Relaxed structures: amorphous Fe32B29Co29Hf10

A learned potential made each cell by melting and quenching, and DFT then relaxed it at 0 K.

A cell of the glass, with its volume free (29 B, 29 Co, 32 Fe and 10 Hf atoms), relaxed in r2SCAN:
100
Lattice="10.1493 0 0 0 10.1493 0 0 0 10.1493" pbc="T T T"
B 5.064 7.646 0.026
B 2.722 2.428 0.082
B 4.82 4.922 0.051
Fe 1.198 0.762 0.224
Fe 8.61 0.063 0.406
B 4.646 2.064 0.514
Fe 6.24 3.467 0.496
Co 6.328 6.199 0.847
Co 3.651 6.39 0.831
Co 3.925 8.947 0.842
Co 8.909 7.405 0.908
Co 6.573 8.748 0.941
Co 1.314 8.101 0.997
B 4.987 0.444 1.139
Fe 3.588 3.758 1.329
Hf 1.1 5.477 1.312
B 9.813 1.586 1.422
Co 7.624 1.652 1.833
Fe 3.205 1.162 1.939
Co 9.214 3.565 1.912
Co 1.384 2.688 2.033
B 8.964 5.727 2.189
Fe 9.835 9.35 2.201
B 1.027 0.705 2.319
B 7.661 9.803 2.402
Fe 5.452 2.264 2.52
Fe 7.085 4.58 2.528
Co 4.995 7.303 2.599
B 3.049 6.273 2.698
Fe 5.528 9.663 2.919
Fe 4.729 4.923 3.016
Hf 2.594 8.759 2.979
Co 0.323 6.913 3.263
Hf 7.658 7.442 3.303
Co 9.556 1.64 3.513
B 7.772 2.856 3.496
Co 2.099 4.796 3.618
Fe 3.373 2.793 3.846
B 1.02 2.99 3.904
B 8.53 9.708 3.913
Co 1.816 0.998 4.101
Co 7.135 1.044 4.075
Hf 9.273 4.684 4.382
B 5.064 8.102 4.396
Co 0.415 9.095 4.546
Fe 4.686 0.968 4.578
Co 3.482 6.727 4.611
Fe 6.018 3.385 4.744
B 1.622 7.55 4.934
Fe 5.832 5.82 5.008
B 9.603 7.065 5.086
B 1.729 3.713 5.303
B 8.674 8.613 5.263
Fe 6.614 9.292 5.318
Fe 3.701 4.284 5.627
Co 8.968 0.397 5.726
Fe 0.303 2.354 5.697
Fe 8.128 2.611 5.691
Fe 1.24 5.719 5.812
Hf 3.183 9.303 5.801
B 0.962 0.348 5.986
B 4.629 2.407 5.995
Co 7.726 7.098 6.116
Fe 2.586 1.815 6.313
Co 5.186 7.732 6.393
Co 6.462 1.255 6.542
Fe 7.455 4.788 6.62
B 4.358 5.904 6.587
B 9.425 5.983 6.584
Co 2.741 7.147 6.938
Hf 0.311 8.277 6.977
B 6.107 6.2 7.22
B 5.792 9.447 7.289
Co 4.354 0.818 7.369
Fe 1.672 3.617 7.415
Fe 9.459 3.915 7.447
B 2.974 5.203 7.465
Co 8.007 9.35 7.608
Hf 9.842 1.195 7.999
Co 1.961 10.08 7.968
Co 7.332 2.933 8.145
Hf 4.479 3.221 8.318
Fe 0.705 5.675 8.253
Fe 8.55 6.855 8.383
Co 4.12 8.781 8.469
B 2.195 1.881 8.58
Fe 4.441 6.261 8.634
Fe 6.357 7.817 8.595
Co 6.432 5.039 8.811
Fe 2.205 7.318 9.162
Hf 6.344 0.642 9.293
Fe 10.104 8.957 9.396
Fe 2.708 4.712 9.453
B 7.963 8.57 9.536
Co 3.605 0.732 9.616
B 0.148 6.924 9.703
Fe 0.768 3.235 9.769
B 2.355 9.272 9.754
Fe 8.617 2.397 9.959
Hf 8.654 4.978 10.012

A cell of the glass, with its volume free (29 B, 29 Co, 32 Fe and 10 Hf atoms), relaxed in r2SCAN:
100
Lattice="10.14 0 0 0 10.14 0 0 0 10.14" pbc="T T T"
Hf 2.514 3.324 0.035
Hf 7.261 8.686 0.32
Fe 9.809 3.591 0.387
Co 7.483 4.127 0.507
Co 4.259 9.547 0.456
Co 4.461 1.879 0.747
B 6.591 5.996 0.731
B 2.643 7.142 0.747
Fe 4.805 7.054 0.658
B 9.824 1.592 0.784
Co 7.797 1.233 0.884
Fe 8.69 6.144 0.988
B 5.809 0.393 1.323
Hf 1.853 0.671 1.45
Co 0.351 7.769 1.663
Fe 3.11 5.241 1.761
B 4.375 3.536 1.85
B 8.67 4.095 2.141
B 5.311 8.82 2.083
Fe 6.342 2.517 2.232
Fe 0.679 4.802 2.224
Co 5.786 4.958 2.233
Co 3.149 8.491 2.157
Fe 9.597 10.046 2.171
Co 6.615 7.245 2.362
B 8.525 7.876 2.401
Co 9.861 2.361 2.68
Co 2.658 2.93 2.654
Fe 4.265 6.682 3.111
Hf 7.294 9.986 3.189
Hf 4.122 0.61 3.331
Co 8.692 5.88 3.366
Co 1.743 6.8 3.372
B 7.268 4.216 3.489
Co 1.514 9.427 3.672
B 9.116 3.936 3.823
B 2.365 4.708 3.762
B 1.061 3.4 3.852
Fe 9.8 8.213 3.985
B 3.049 8.258 4.212
Fe 7.67 2.32 4.327
Fe 5.216 8.434 4.281
Co 1.79 1.483 4.421
Hf 4.826 3.587 4.353
Fe 7.586 7.606 4.407
Co 9.574 0.61 4.525
Fe 6.149 5.833 4.486
Co 0.508 5.249 4.724
Co 5.804 0.807 5.234
Fe 9.863 2.813 5.448
B 6.782 9.16 5.471
B 7.81 0.543 5.58
Hf 3.468 6.195 5.561
Fe 2.08 3.654 5.722
Fe 7.773 4.463 5.651
Fe 1.16 7.703 5.749
B 0.686 9.816 5.691
Co 2.683 9.537 5.873
Co 9.126 6.525 5.998
Fe 3.783 1.626 6.13
Fe 8.886 8.869 6.123
B 9.764 4.607 6.507
Fe 6.698 7.271 6.515
Fe 4.794 8.994 6.548
B 3.935 3.671 6.606
Co 1.369 1.384 6.731
Fe 6.965 2.194 6.859
Fe 5.475 4.982 6.983
Co 1.185 5.676 7.059
Fe 9.223 1.016 7.201
B 8.764 3.401 7.296
Co 6.995 9.831 7.347
B 5.326 0.846 7.352
B 4.942 6.995 7.4
B 2.692 2.788 7.639
B 0.133 7.249 7.613
Co 0.715 9.319 7.747
B 8.311 7.433 7.79
Fe 0.631 3.474 8.013
Fe 3.118 4.816 8.074
Co 8.954 5.421 8.213
Hf 2.739 7.623 8.212
B 8.726 9.203 8.235
Fe 4.771 2.721 8.32
Fe 6.996 3.97 8.35
Hf 3.181 0.488 8.59
Fe 5.259 8.481 8.777
B 4.63 6.186 8.852
Fe 6.731 6.341 8.868
B 7.913 0.431 8.974
Co 8.523 2.324 9.057
Co 0.867 1.512 9.16
Co 5.973 0.793 9.303
Co 9.454 7.692 9.381
Hf 0.916 5.796 9.753
B 3.307 5.819 9.917
Fe 9.682 9.963 9.916
B 6.266 2.637 10.02
Fe 5.077 4.486 10.049
Co 1.648 8.786 10.091

A cell of the glass, with its volume free (29 B, 29 Co, 32 Fe and 10 Hf atoms), relaxed in r2SCAN:
100
Lattice="10.1269 0 0 0 10.1269 0 0 0 10.1269" pbc="T T T"
Co 0.69 7.59 0.191
Co 9.095 1.253 0.289
B 5.123 3.564 0.375
Co 6.61 1.834 0.537
Co 3.233 6.157 0.46
B 1.045 9.794 0.617
B 1.281 5.689 0.69
B 2.854 0.26 0.751
Fe 1.477 1.891 0.812
Co 7.259 9.456 0.922
Fe 4.291 1.804 0.953
Fe 2.823 8.329 1.012
Fe 5.156 7.827 1.204
Fe 7.371 6.741 1.386
Co 5.443 5.201 1.726
Fe 0.481 3.978 1.753
B 7.981 1.021 1.918
Hf 7.993 3.605 1.852
B 5.478 3.104 2.045
Hf 3.083 4.011 1.974
Hf 9.547 8.488 2.167
B 2.992 1.242 2.338
B 3.815 6.478 2.289
Co 4.569 9.856 2.314
Fe 9.904 1.339 2.493
Co 1.689 6.484 2.548
Fe 1.725 9.847 2.512
B 6.704 8.58 2.639
Co 9.299 5.813 2.746
Fe 6.251 1.371 2.886
B 7.079 5.525 3.193
Fe 5.583 7.028 3.363
Fe 1.648 2.186 3.494
B 9.959 3.172 3.548
Fe 3.471 8.094 3.531
Co 7.971 9.887 3.463
B 1.415 8.218 3.745
Fe 4.249 2.034 3.835
Co 6.172 3.793 3.847
Co 1.244 4.652 3.994
Co 3.906 5.461 4.042
Co 8.345 2.144 4.098
Fe 7.809 7.306 4.065
Co 2.977 0.078 4.476
B 2.803 3.421 4.612
Fe 10.059 7.093 4.772
Hf 0.245 10.097 4.779
Hf 5.716 9.42 4.864
Hf 8.66 4.631 5.017
Fe 2.243 6.902 5.174
B 4.524 7.204 5.177
B 7.944 0.649 5.298
B 2.341 1.786 5.34
Fe 6.136 5.672 5.305
Co 6.228 1.876 5.401
B 2.762 4.853 5.519
Co 4.541 3.642 5.696
Fe 0.342 2.594 5.76
Co 8.271 8.815 5.798
B 8.145 6.759 6.116
B 6.532 3.734 6.177
Fe 4.101 1.085 6.34
Co 0.978 5.25 6.264
Fe 3.334 8.587 6.444
Fe 3.986 6.005 6.726
B 7.1 0.495 6.787
Fe 8.17 2.43 6.808
Co 6.294 7.449 6.81
Fe 0.672 8.364 6.889
Fe 1.77 0.591 6.963
B 9.442 5.953 7.079
Co 9.289 0.325 7.2
B 5.448 4.653 7.286
Hf 2.607 3.319 7.351
Fe 7.521 5.113 7.488
B 7.436 9.049 7.581
Co 5.507 9.64 7.602
Fe 9.946 3.961 7.782
Co 8.769 7.613 7.985
B 3.635 9.952 7.986
Hf 5.609 2.343 8.193
B 5.675 6.099 8.275
Hf 1.775 6.35 8.351
Co 0.484 1.832 8.544
Fe 4.231 7.716 8.717
Co 7.38 0.485 8.858
Fe 2.036 9.132 8.936
Co 2.955 1.339 9.046
Co 4.216 4.812 8.984
Co 8.168 2.99 9.091
Fe 6.714 7.844 9.251
Co 9.693 9.481 9.312
B 3.569 3.102 9.722
Fe 1.674 3.994 9.69
Fe 6.649 4.703 9.675
Hf 9.17 5.556 9.795
Fe 4.897 9.918 9.897
B 5.355 6.285 10.022
B 9.959 3.133 10.056
B 8.65 7.933 10.079

A cell of the glass, with its volume free (29 B, 29 Co, 32 Fe and 10 Hf atoms), relaxed in r2SCAN:
100
Lattice="10.2079 0 0 0 10.2079 0 0 0 10.2079" pbc="T T T"
Fe 3.139 3.078 0.073
Co 7.156 5.346 0.204
B 0.757 4.768 0.298
Fe 3.04 5.718 0.504
B 9.702 8.058 0.542
Co 8.083 1.508 0.649
Fe 9.327 6.055 0.624
Fe 9.073 3.748 0.941
Fe 5.089 3.974 0.939
Fe 1.998 9.914 1.04
Fe 7.622 7.717 1.05
Hf 5.474 9.368 1.074
Co 5.874 1.798 1.379
B 4.044 7.386 1.379
B 2.493 1.784 1.536
Co 1.108 3.345 1.743
B 7.073 3.83 1.67
Co 9.537 9.775 1.714
B 9.646 2.107 2.068
B 4.069 2.551 2.138
Fe 0.826 5.812 2.127
B 9.529 7.472 2.155
B 3.325 8.729 2.22
Co 3.183 4.397 2.31
Co 3.827 0.571 2.375
Hf 5.754 6.123 2.438
Co 1.158 8.379 2.655
Fe 1.008 1 2.815
Fe 7.417 0.11 2.851
Co 7.845 2.495 2.988
Hf 8.537 5.304 3.232
Fe 7.926 8.039 3.308
B 9.241 1.023 3.366
B 6.464 3.936 3.352
B 1.537 4.379 3.456
Hf 2.858 6.67 3.506
Co 2.676 2.456 3.673
B 9.962 7.27 3.818
Fe 5.14 8.718 3.832
Fe 10.151 3.06 3.994
Co 4.571 4.285 4.066
Hf 5.429 1.779 4.213
Co 9.743 9.457 4.284
Hf 2.564 9.886 4.348
B 6.602 7.117 4.477
B 7.478 3.371 4.738
Co 0.451 5.527 4.677
B 4.938 6.457 4.717
Co 6.599 5.146 5.059
Co 7.05 9.25 5.112
Co 2.481 4.167 5.233
Co 1.002 7.873 5.37
Hf 8.537 1.302 5.668
Fe 1.43 1.819 5.699
B 0.45 3.814 5.843
Co 3.857 8.476 5.83
B 0.74 9.906 5.929
Co 8.704 4.19 6.045
Hf 8.541 6.863 6.023
Fe 2.913 6.405 6.073
Fe 5.815 7.373 6.321
Co 5.478 0.278 6.395
Fe 4.668 4.867 6.442
B 1.807 3.584 6.947
Fe 6.26 2.804 7.048
Fe 0.876 5.586 7.027
Fe 2.922 0.458 7.09
Co 9.496 9.068 7.061
Co 3.707 2.839 7.481
Fe 1.829 8.432 7.494
Fe 7.267 9.27 7.492
Fe 10.192 2.943 7.647
Fe 0.604 0.653 7.672
Co 6.948 5.256 7.723
B 8.173 3.352 7.775
B 0.004 7.334 7.803
B 5.182 6.366 7.944
B 4.727 1.192 7.978
B 1.903 2.252 8.119
B 6.605 7.313 8.21
Fe 8.407 1.194 8.327
Co 3.187 6.425 8.345
Hf 4.544 8.876 8.324
Fe 9.309 5.03 8.651
Fe 1.909 4.372 8.839
Fe 4.73 4.552 8.889
Co 8.534 7.37 8.914
B 2.146 9.901 9.022
Co 6.206 0.71 9.227
B 4.998 2.441 9.248
B 8.953 2.927 9.297
B 6.711 8.488 9.447
Co 0.381 9.057 9.375
Fe 6.936 3.203 9.548
Fe 1.013 6.708 9.5
Fe 3.632 0.845 9.806
Co 8.341 9.644 9.864
Fe 5.366 6.809 9.999
Hf 0.591 1.616 10.108
Co 2.892 8.173 10.147
